Relaxed crystal structures

Sr2MnS3 (Pnma), relaxed in r2SCAN:
{"group": "Pnma", "cell": {"a": 8.506, "b": 4.123, "c": 16.503}, "sites": [["Sr", "4c", 0.0828, 0.25, 0.7844], ["Sr", "4c", 0.235, 0.25, 0.0424], ["Mn", "4c", 0.1194, 0.25, 0.3685], ["S", "4c", 0.1789, 0.25, 0.2267], ["S", "4c", 0.3741, 0.25, 0.4274], ["S", "4c", 0.0131, 0.25, 0.5985]]}

Sr2MnOS3 (P-1), relaxed in r2SCAN:
{"group": "P-1", "cell": {"a": 9.051, "b": 8.164, "c": 16.77, "alpha": 90.22, "beta": 88.74, "gamma": 89.8}, "sites": [["Sr", "2i", 0.2653, 0.1266, 0.0229], ["Sr", "2i", 0.2102, 0.6316, 0.0587], ["Sr", "2i", 0.6937, 0.13, 0.4452], ["Sr", "2i", 0.7039, 0.6189, 0.4459], ["Sr", "2i", 0.3969, 0.3783, 0.284], ["Sr", "2i", 0.4051, 0.8638, 0.2868], ["Sr", "2i", 0.8883, 0.3752, 0.2176], ["Sr", "2i", 0.8793, 0.8675, 0.2125], ["Mn", "2i", 0.0818, 0.1284, 0.4353], ["Mn", "2i", 0.1025, 0.6192, 0.3853], ["Mn", "2i", 0.5955, 0.1328, 0.1346], ["Mn", "2i", 0.6094, 0.614, 0.1293], ["S", "2i", 0.1451, 0.116, 0.1957], ["S", "2i", 0.1496, 0.6295, 0.2447], ["S", "2i", 0.6475, 0.1238, 0.2751], ["S", "2i", 0.6538, 0.6198, 0.2726], ["S", "2i", 0.3483, 0.1239, 0.4307], ["S", "2i", 0.3598, 0.6227, 0.4295], ["S", "2i", 0.832, 0.1358, 0.0758], ["S", "2i", 0.8594, 0.6152, 0.0763], ["S", "2i", 0.9513, 0.3757, 0.405], ["S", "2i", 0.9526, 0.8712, 0.4145], ["S", "2i", 0.4654, 0.3814, 0.1029], ["S", "2i", 0.4837, 0.8677, 0.1029], ["O", "2i", 0.2862, 0.1146, 0.2384], ["O", "2i", 0.0222, 0.1118, 0.2554], ["O", "2i", 0.1362, 0.2682, 0.149], ["O", "2i", 0.1371, 0.9716, 0.1428]]}

Sr2MnOS3 (P21), relaxed in r2SCAN:
{"group": "P2_1", "cell": {"a": 8.228, "b": 16.738, "c": 8.971, "beta": 90.17}, "sites": [["Sr", "2a", 0.1255, 0.034, 1.0186], ["Sr", "2a", 0.62, 0.0696, 0.9707], ["Sr", "2a", 0.126, 0.4715, 0.4812], ["Sr", "2a", 0.6283, 0.4738, 0.4892], ["Sr", "2a", 0.3835, 0.3004, 0.1786], ["Sr", "2a", 0.867, 0.2991, 0.1734], ["Sr", "2a", 0.3806, 0.2271, 0.6459], ["Sr", "2a", 0.8703, 0.2279, 0.6507], ["Mn", "2a", 0.1379, 0.3977, 0.8456], ["Mn", "2a", 0.6168, 0.3835, 0.8651], ["Mn", "2a", 0.1221, 0.1475, 0.36], ["Mn", "2a", 0.6264, 0.1415, 0.37], ["S", "2a", 0.1277, 0.2053, 0.9173], ["S", "2a", 0.6227, 0.2465, 0.9222], ["S", "2a", 0.1219, 0.2892, 0.4204], ["S", "2a", 0.6285, 0.2852, 0.4223], ["S", "2a", 0.1369, 0.4358, 0.0997], ["S", "2a", 0.6193, 0.4389, 0.114], ["S", "2a", 0.1224, 0.0864, 0.5962], ["S", "2a", 0.6252, 0.0867, 0.6192], ["S", "2a", 0.3831, 0.4134, 0.7123], ["S", "2a", 0.8723, 0.4125, 0.7299], ["S", "2a", 0.3788, 0.1113, 0.2439], ["S", "2a", 0.8692, 0.1079, 0.2397], ["O", "2a", 0.1276, 0.2447, 0.0638], ["O", "2a", 0.1297, 0.2689, 0.7996], ["O", "2a", 0.2735, 0.1557, 0.9002], ["O", "2a", 0.9789, 0.1577, 0.8994]]}

Sr2MnOS3 (P21), relaxed in r2SCAN:
{"group": "P2_1", "cell": {"a": 4.146, "b": 8.667, "c": 34.029, "beta": 92.17}, "sites": [["Sr", "2a", 0.3722, 0.3779, 0.0413], ["Sr", "2a", -0.1219, 0.7316, 0.1166], ["Sr", "2a", 0.395, 0.2571, 0.1615], ["Sr", "2a", -0.0812, 0.5807, 0.243], ["Sr", "2a", -0.0705, 0.0795, 0.2761], ["Sr", "2a", 0.4557, 0.7592, 0.3591], ["Sr", "2a", -0.0314, 0.2306, 0.4006], ["Sr", "2a", 0.4948, 0.91, 0.4836], ["Mn", "2a", -0.1299, 0.1038, 0.0781], ["Mn", "2a", 0.406, 0.8747, 0.2018], ["Mn", "2a", 0.4423, 0.3763, 0.3174], ["Mn", "2a", -0.018, 0.614, 0.4425], ["S", "2a", 0.3739, 0.9996, 0.0955], ["S", "2a", -0.1214, 0.3614, 0.1053], ["S", "2a", 0.3953, 0.6246, 0.1729], ["S", "2a", -0.0981, 0.0068, 0.1874], ["S", "2a", 0.4208, 0.3199, 0.2485], ["S", "2a", 0.4278, 0.8179, 0.2709], ["S", "2a", -0.0531, 0.5078, 0.3326], ["S", "2a", 0.4513, 0.1236, 0.3451], ["S", "2a", -0.027, 0.8662, 0.4145], ["S", "2a", 0.4774, 0.4824, 0.4271], ["S", "2a", -0.0036, 0.1711, 0.4886], ["S", "2a", 0.0104, 0.6771, 0.0217], ["O", "2a", 0.247, 0.6557, 0.0549], ["O", "2a", 0.1745, 0.7018, 0.9834], ["O", "2a", 0.8258, 0.5329, 0.0167], ["O", "2a", 0.8044, 0.8098, 0.0295]]}

Sr2MnOS3 (P1), relaxed in r2SCAN:
{"group": "P1", "cell": {"a": 4.136, "b": 5.918, "c": 52.463, "alpha": 89.51, "beta": 91.43, "gamma": 90.02}, "sites": [["Sr", "1a", 0, 0.5, 0], ["S", "1a", -0.014, 0.0014, -0.0006], ["Sr", "1a", 0.5043, -0.0009, 0.0402], ["S", "1a", 0.5094, 0.4993, 0.0406], ["Sr", "1a", 0.0208, 0.496, 0.0823], ["S", "1a", 0.019, -0.004, 0.0821], ["Sr", "1a", 0.5328, -0.0071, 0.1235], ["S", "1a", 0.5335, 0.4929, 0.1237], ["Sr", "1a", 0.0464, 0.4897, 0.1651], ["S", "1a", 0.0461, -0.0103, 0.1652], ["Sr", "1a", 0.5593, -0.0134, 0.2066], ["S", "1a", 0.5595, 0.4866, 0.2067], ["Sr", "1a", 0.0725, 0.4834, 0.2481], ["S", "1a", 0.0725, -0.0166, 0.2482], ["Sr", "1a", 0.5856, -0.0198, 0.2896], ["S", "1a", 0.5857, 0.4802, 0.2897], ["Sr", "1a", 0.0988, 0.4771, 0.3312], ["S", "1a", 0.0988, -0.0229, 0.3312], ["Sr", "1a", 0.6119, -0.0261, 0.3727], ["S", "1a", 0.6119, 0.4739, 0.3727], ["Sr", "1a", 0.1251, 0.4707, 0.4142], ["S", "1a", 0.125, -0.0293, 0.4143], ["Sr", "1a", 0.638, -0.0325, 0.4557], ["S", "1a", 0.6382, 0.4676, 0.4556], ["Sr", "1a", 0.1515, 0.4636, 0.4973], ["S", "1a", 0.1511, -0.0355, 0.4975], ["Sr", "1a", 0.6636, -0.0427, 0.5384], ["S", "1a", 0.6643, 0.4694, 0.5373], ["Mn", "1a", 0.6861, 0.3558, 0.5808], ["S", "1a", 0.1769, 0.1113, 0.5793], ["Mn", "1a", 0.192, 0.8578, 0.6151], ["S", "1a", 0.6921, 0.6273, 0.6144], ["Mn", "1a", 0.706, 0.3574, 0.6498], ["S", "1a", 0.206, 0.125, 0.6502], ["Mn", "1a", 0.2174, 0.8555, 0.6854], ["S", "1a", 0.7173, 0.6217, 0.6852], ["Mn", "1a", 0.7286, 0.3529, 0.7205], ["S", "1a", 0.2286, 0.1189, 0.7208], ["Mn", "1a", 0.2395, 0.8495, 0.756], ["S", "1a", 0.7393, 0.616, 0.7559], ["Mn", "1a", 0.7464, 0.3439, 0.7912], ["S", "1a", 0.2469, 0.1137, 0.7916], ["Mn", "1a", 0.2594, 0.8156, 0.8228], ["S", "1a", 0.7568, 0.5988, 0.8266], ["Sr", "1a", 0.4737, 0.4788, 0.8781], ["S", "1a", 0.1094, -0.0122, 0.8823], ["O", "1a", 0.3251, 0.0571, 0.9037], ["O", "1a", 0.9171, 0.7885, 0.8893], ["O", "1a", 0.317, 0.9191, 0.8606], ["O", "1a", 0.9242, 0.1918, 0.8742], ["Sr", "1a", 0.3527, -0.0082, 0.9514], ["S", "1a", 0.666, 0.4863, 0.9452], ["O", "1a", 0.8786, 0.6786, 0.9524], ["O", "1a", 0.4754, 0.4303, 0.9685], ["O", "1a", 0.8436, 0.2794, 0.9387], ["O", "1a", 0.4471, 0.5598, 0.9243]]}

Sr2MnOS3 (P1), relaxed in r2SCAN:
{"group": "P1", "cell": {"a": 4.161, "b": 5.924, "c": 71.567, "alpha": 87.35, "beta": 89.62, "gamma": 89.74}, "sites": [["Sr", "1a", 0.5, 0, 0], ["S", "1a", 0.4858, 0.4983, -0.0011], ["Sr", "1a", 0.9867, 0.4815, 0.0286], ["S", "1a", 0.9933, 0.9808, 0.0292], ["Sr", "1a", 0.4875, 0.9639, 0.0598], ["S", "1a", 0.4849, 0.4641, 0.0594], ["Sr", "1a", 0.9825, 0.4472, 0.0898], ["S", "1a", 0.9835, 0.9471, 0.0899], ["Sr", "1a", 0.4797, 0.9302, 0.1203], ["S", "1a", 0.4794, 0.4303, 0.1202], ["Sr", "1a", 0.9761, 0.4134, 0.1506], ["S", "1a", 0.9763, 0.9134, 0.1506], ["Sr", "1a", 0.4729, 0.8965, 0.181], ["S", "1a", 0.4728, 0.3965, 0.1809], ["Sr", "1a", 0.9695, 0.3796, 0.2113], ["S", "1a", 0.9695, 0.8796, 0.2113], ["Sr", "1a", 0.4661, 0.8627, 0.2417], ["S", "1a", 0.4661, 0.3627, 0.2416], ["Sr", "1a", 0.9628, 0.3458, 0.2721], ["S", "1a", 0.9628, 0.8458, 0.272], ["Sr", "1a", 0.4594, 0.8289, 0.3024], ["S", "1a", 0.4594, 0.3289, 0.3024], ["Sr", "1a", 0.9561, 0.312, 0.3328], ["S", "1a", 0.9561, 0.812, 0.3327], ["Sr", "1a", 0.4527, 0.795, 0.3631], ["S", "1a", 0.4527, 0.295, 0.3631], ["Sr", "1a", 0.9494, 0.2781, 0.3935], ["S", "1a", 0.9494, 0.7781, 0.3935], ["Sr", "1a", 0.4461, 0.7611, 0.4239], ["S", "1a", 0.446, 0.2612, 0.4238], ["Sr", "1a", 0.9426, 0.2442, 0.4542], ["S", "1a", 0.9428, 0.7442, 0.4542], ["Sr", "1a", 0.4395, 0.7271, 0.4846], ["S", "1a", 0.4391, 0.2273, 0.4845], ["Sr", "1a", 0.9356, 0.2094, 0.515], ["S", "1a", 0.9365, 0.7103, 0.5151], ["Sr", "1a", 0.434, 0.6896, 0.5451], ["S", "1a", 0.4317, 0.2023, 0.5442], ["Mn", "1a", 0.4203, 0.0746, 0.5761], ["S", "1a", 0.9303, 0.8317, 0.5749], ["Mn", "1a", 0.9233, 0.5659, 0.6012], ["S", "1a", 0.4239, 0.3367, 0.6006], ["Mn", "1a", 0.4175, 0.0544, 0.6266], ["S", "1a", 0.9184, 0.8229, 0.6268], ["Mn", "1a", 0.9142, 0.5409, 0.6526], ["S", "1a", 0.4152, 0.308, 0.6524], ["Mn", "1a", 0.4111, 0.0267, 0.6784], ["S", "1a", 0.912, 0.7939, 0.6784], ["Mn", "1a", 0.9078, 0.512, 0.7043], ["S", "1a", 0.4088, 0.2792, 0.7043], ["Mn", "1a", 0.4046, -0.002, 0.7303], ["S", "1a", 0.9055, 0.7653, 0.73], ["Mn", "1a", 0.9011, 0.4832, 0.7558], ["S", "1a", 0.4019, 0.25, 0.7563], ["Mn", "1a", 0.3976, -0.0302, 0.7824], ["S", "1a", 0.8982, 0.7371, 0.7814], ["Mn", "1a", 0.8917, 0.4508, 0.8071], ["S", "1a", 0.3927, 0.2218, 0.8088], ["Mn", "1a", 0.3905, 0.9214, 0.8329], ["S", "1a", 0.8868, 0.7158, 0.8315], ["Sr", "1a", -0.0502, 0.5605, 0.8703], ["S", "1a", 0.3964, 0.1037, 0.8763], ["O", "1a", 1.056, 1.1525, 0.8833], ["O", "1a", 0.371, -0.1009, 0.8636], ["O", "1a", 0.4655, 0.3064, 0.863], ["Sr", "1a", -0.2085, 0.0797, 0.9142], ["S", "1a", 0.3753, 0.5729, 0.9138], ["O", "1a", 0.5595, 0.69, 0.928], ["O", "1a", 0.1997, 0.383, 0.9236], ["O", "1a", 0.5913, 0.4744, 0.8998], ["O", "1a", 0.1579, 0.7367, 0.904], ["Sr", "1a", 0.2589, 0.5299, 0.9598], ["S", "1a", 0.8761, 0.0362, 0.9592], ["O", "1a", 0.6615, 0.8565, 0.967], ["O", "1a", 0.0688, 0.1193, 0.9749], ["O", "1a", 0.699, 0.2336, 0.9507], ["O", "1a", 0.0805, 0.939, 0.9447]]}

Sr2MnOS3 (P1), relaxed in r2SCAN:
{"group": "P1", "cell": {"a": 4.215, "b": 6.11, "c": 68.439, "alpha": 87.36, "beta": 89.18, "gamma": 90.05}, "sites": [["Sr", "1a", 0.5, 0, 0], ["S", "1a", 0.4909, 0.4945, -0.0016], ["Sr", "1a", 0.9866, 0.48, 0.0291], ["S", "1a", 0.991, 0.9785, 0.0301], ["Sr", "1a", 0.482, 0.9625, 0.0616], ["S", "1a", 0.4804, 0.4627, 0.0611], ["Sr", "1a", 0.9737, 0.4466, 0.0924], ["S", "1a", 0.9743, 0.9464, 0.0927], ["Sr", "1a", 0.4668, 0.9303, 0.124], ["S", "1a", 0.4665, 0.4303, 0.124], ["Sr", "1a", 0.9593, 0.4141, 0.1553], ["S", "1a", 0.9594, 0.9141, 0.1554], ["Sr", "1a", 0.4521, 0.8979, 0.1867], ["S", "1a", 0.4521, 0.3979, 0.1868], ["Sr", "1a", 0.9448, 0.3817, 0.2181], ["S", "1a", 0.9448, 0.8817, 0.2182], ["Sr", "1a", 0.4375, 0.8655, 0.2495], ["S", "1a", 0.4375, 0.3655, 0.2495], ["Sr", "1a", 0.9302, 0.3493, 0.2808], ["S", "1a", 0.9302, 0.8493, 0.2809], ["Sr", "1a", 0.4229, 0.8331, 0.3122], ["S", "1a", 0.4229, 0.3331, 0.3123], ["Sr", "1a", 0.9157, 0.3169, 0.3436], ["S", "1a", 0.9156, 0.8169, 0.3436], ["Sr", "1a", 0.4084, 0.8007, 0.3749], ["S", "1a", 0.4084, 0.3007, 0.3751], ["Sr", "1a", 0.9011, 0.2845, 0.4064], ["S", "1a", 0.9011, 0.7845, 0.4063], ["Sr", "1a", 0.3939, 0.7683, 0.4376], ["S", "1a", 0.3938, 0.2682, 0.4379], ["Sr", "1a", 0.8865, 0.252, 0.4692], ["S", "1a", 0.8866, 0.7522, 0.4689], ["Sr", "1a", 0.3794, 0.736, 0.5002], ["S", "1a", 0.3791, 0.2356, 0.501], ["Sr", "1a", 0.8718, 0.2191, 0.5321], ["S", "1a", 0.8724, 0.7201, 0.5311], ["Sr", "1a", 0.3653, 0.7004, 0.5628], ["S", "1a", 0.3637, 0.2075, 0.5654], ["Mn", "1a", 0.8597, 0.1352, 0.5867], ["S", "1a", 0.8593, 0.7499, 0.5898], ["Mn", "1a", 0.8566, 0.6201, 0.6225], ["S", "1a", 0.8515, 0.2277, 0.6207], ["Mn", "1a", 0.3467, 0.1143, 0.6365], ["S", "1a", 0.3537, 0.7211, 0.637], ["Mn", "1a", 0.3448, 0.5934, 0.6705], ["S", "1a", 0.345, 0.2003, 0.6707], ["Mn", "1a", 0.8419, 0.0877, 0.686], ["S", "1a", 0.8416, 0.695, 0.685], ["Mn", "1a", 0.836, 0.5682, 0.7186], ["S", "1a", 0.8282, 0.1749, 0.7201], ["Mn", "1a", 0.3251, 0.061, 0.735], ["S", "1a", 0.3331, 0.6694, 0.7332], ["Mn", "1a", 0.3348, 0.5431, 0.7669], ["S", "1a", 0.3183, 0.1498, 0.769], ["Mn", "1a", 0.8149, 0.0348, 0.7839], ["S", "1a", 0.8332, 0.6446, 0.7814], ["Mn", "1a", 0.8451, 0.5204, 0.815], ["S", "1a", 0.7955, 0.1268, 0.818], ["Mn", "1a", 0.2884, 1.0027, 0.8316], ["S", "1a", 0.3393, 0.612, 0.8301], ["Sr", "1a", 0.6662, 0.6374, 0.8693], ["S", "1a", 1.1259, 0.1055, 0.8788], ["O", "1a", 0.8013, 1.0073, 0.8844], ["O", "1a", 0.2282, -0.0466, 0.862], ["O", "1a", 1.0784, 0.3315, 0.8695], ["Sr", "1a", 0.5477, 0.0422, 0.9168], ["S", "1a", 0.4096, 0.5394, 0.9156], ["O", "1a", 0.575, 0.6453, 0.9318], ["O", "1a", 0.1903, 0.3743, 0.9248], ["O", "1a", 0.6337, 0.427, 0.9027], ["O", "1a", 0.2484, 0.712, 0.9036], ["Sr", "1a", 0.1198, 0.5263, 0.9605], ["S", "1a", 0.8896, 0.0299, 0.9585], ["O", "1a", 0.6972, 0.8475, 0.9675], ["O", "1a", 0.0903, 0.1161, 0.9741], ["O", "1a", 0.6914, 0.2127, 0.9509], ["O", "1a", 0.0803, 0.9406, 0.9425]]}

Sr2MnOS3 (P-1), relaxed in r2SCAN:
{"group": "P-1", "cell": {"a": 11.809, "b": 8.392, "c": 13.016, "alpha": 84.33, "beta": 84.49, "gamma": 90.53}, "sites": [["Sr", "2i", 0.1763, 0.1226, 0.4856], ["Sr", "2i", 0.172, 0.6268, 0.4893], ["Sr", "2i", 0.6964, 0.0276, -0.0073], ["Sr", "2i", 0.6798, 0.5285, 0.0225], ["Sr", "2i", 0.4904, 0.1097, 0.6704], ["Sr", "2i", 0.4887, 0.6004, 0.6476], ["Sr", "2i", -0.015, 0.0818, 0.7935], ["Sr", "2i", -0.0138, 0.5701, 0.7895], ["Mn", "2i", 0.2402, 0.1864, 0.2163], ["Mn", "2i", 0.2833, 0.6594, 0.215], ["Mn", "2i", 0.7732, 0.1543, 0.3033], ["Mn", "2i", 0.7726, 0.6644, 0.3009], ["S", "2i", 0.1256, 0.2014, 0.0763], ["S", "2i", 0.1551, 0.6895, 0.0838], ["S", "2i", 0.6422, 0.1291, 0.455], ["S", "2i", 0.6381, 0.6413, 0.4484], ["S", "2i", 0.4931, 0.1679, 0.1309], ["S", "2i", 0.4771, 0.6245, 0.1685], ["S", "2i", 0.9565, 0.1432, 0.3727], ["S", "2i", 0.9532, 0.6526, 0.3763], ["S", "2i", 0.2419, 0.0753, 0.7919], ["S", "2i", 0.2375, 0.578, 0.7767], ["S", "2i", 0.7506, 0.0847, 0.7063], ["S", "2i", 0.7678, 0.5951, 0.6823], ["O", "2i", 0.489, 0.1779, 0.2436], ["O", "2i", 0.3834, 0.2301, 0.0948], ["O", "2i", 0.5902, 0.2577, 0.0742], ["O", "2i", 0.4999, 0.9984, 0.1107]]}

Sr2MnOS3 (P1), relaxed in r2SCAN:
{"group": "P1", "cell": {"a": 9.06, "b": 4.149, "c": 16.402, "alpha": 89.13, "beta": 90.42, "gamma": 89.61}, "sites": [["Sr", "1a", 0.27, 0.25, 0.02], ["Sr", "1a", 0.7596, 0.3119, 0.4501], ["Sr", "1a", 0.2688, 0.7997, 0.5305], ["Sr", "1a", 0.7675, 0.796, 0.9411], ["Sr", "1a", 0.4778, 0.8448, 0.2819], ["Sr", "1a", 0.9046, 0.8289, 0.1943], ["Sr", "1a", 0.6003, 0.2947, 0.7011], ["Sr", "1a", 0.1008, 0.2866, 0.7693], ["Mn", "1a", 0.1157, 0.316, 0.3676], ["Mn", "1a", 0.8935, 0.7988, 0.6181], ["Mn", "1a", 0.6384, 0.3108, 0.1142], ["Mn", "1a", 0.396, 0.7841, 0.8491], ["S", "1a", 0.1999, 0.4947, 0.1993], ["S", "1a", 0.7009, 0.3326, 0.2625], ["S", "1a", 0.8402, 0.7901, 0.7602], ["S", "1a", 0.3414, 0.7938, 0.7069], ["S", "1a", 0.3692, 0.3031, 0.4137], ["S", "1a", 0.6485, 0.8051, 0.5597], ["S", "1a", 0.8747, 0.2907, 0.0526], ["S", "1a", 0.1561, 0.7706, 0.9069], ["S", "1a", 0.9855, 0.816, 0.3962], ["S", "1a", 0.0238, 0.2988, 0.586], ["S", "1a", 0.5251, 0.8107, 0.0814], ["S", "1a", 0.524, 0.283, 0.8825], ["O", "1a", 0.2231, 0.7342, 0.2628], ["O", "1a", 0.1578, 0.6576, 0.1218], ["O", "1a", 0.0709, 0.3032, 0.2295], ["O", "1a", 0.3302, 0.2898, 0.1877]]}

Sr2MnS3 (Pmn21), relaxed in r2SCAN:
{"group": "Pmn2_1", "cell": {"a": 4.206, "b": 71.818, "c": 6.095}, "sites": [["Mn", "2a", 0, 0.0074, 0.9232], ["S", "2a", 0, 0.0068, 0.5293], ["Mn", "2a", 0, 0.0392, 0.4243], ["S", "2a", 0, 0.0396, 0.0302], ["Mn", "2a", 0, 0.9464, 0.4226], ["S", "2a", 0, 0.9462, 0.0287], ["Mn", "2a", 0, 0.9137, 0.9251], ["S", "2a", 0, 0.9144, 0.5315], ["Mn", "2a", 0, 0.0995, 0.9238], ["S", "2a", 0, 0.1014, 0.5298], ["Mn", "2a", 0, 0.1337, 0.42], ["S", "2a", 0, 0.1308, 0.0353], ["Sr", "2a", 0, 0.8435, 0.4728], ["S", "2a", 0, 0.8459, -0.0193], ["Sr", "2a", 0, 0.1857, 0.4756], ["S", "2a", 0, 0.1868, -0.0241], ["Sr", "2a", 0, 0.7839, 0.4759], ["S", "2a", 0, 0.7845, -0.0241], ["Sr", "2a", 0, 0.2457, 0.4759], ["S", "2a", 0, 0.246, -0.0241], ["Sr", "2a", 0, 0.7242, 0.4759], ["S", "2a", 0, 0.7244, -0.0241], ["Sr", "2a", 0, 0.3056, 0.4759], ["S", "2a", 0, 0.3057, -0.0241], ["Sr", "2a", 0, 0.6644, 0.4759], ["S", "2a", 0, 0.6645, -0.0241], ["Sr", "2a", 0, 0.3654, 0.4759], ["S", "2a", 0, 0.3655, -0.0241], ["Sr", "2a", 0, 0.6046, 0.476], ["S", "2a", 0, 0.6047, -0.0241], ["Sr", "2a", 0, 0.4252, 0.476], ["S", "2a", 0, 0.4253, -0.0241], ["Sr", "2a", 0, 0.5448, 0.476], ["S", "2a", 0, 0.5449, -0.0241], ["Sr", "2a", 0, 0.485, 0.476], ["S", "2a", 0, 0.4851, -0.0241]]}

Sr2MnOS3 (P2), relaxed in r2SCAN:
{"group": "P2", "cell": {"a": 9.243, "b": 4.089, "c": 16.495, "beta": 105.62}, "sites": [["Sr", "2e", 0.0312, 0, 0.1847], ["Sr", "2e", 0.1877, 0.9651, 0.4613], ["Sr", "2e", 0.2727, 0.505, 0.0308], ["Sr", "2e", 0.4698, 0.524, 0.3124], ["Mn", "2e", 0.1202, 0.49, 0.6639], ["Mn", "2e", 0.3837, 1.0037, 0.8455], ["O", "2e", 0.3806, 0.4772, 0.5192], ["O", "2e", 0.435, 0.0713, 0.4249], ["S", "1a", 0, 1.0007, 0], ["S", "1b", 0, 0.4691, 0.5], ["S", "1c", 0.5, 1.001, 0], ["S", "1d", 0.5, 0.2766, 0.5], ["S", "2e", 0.1337, 0.4981, 0.3159], ["S", "2e", 0.2285, 0.5006, 0.8406], ["S", "2e", 0.263, 0.9913, 0.6653], ["S", "2e", 0.3635, 0.018, 0.18]]}
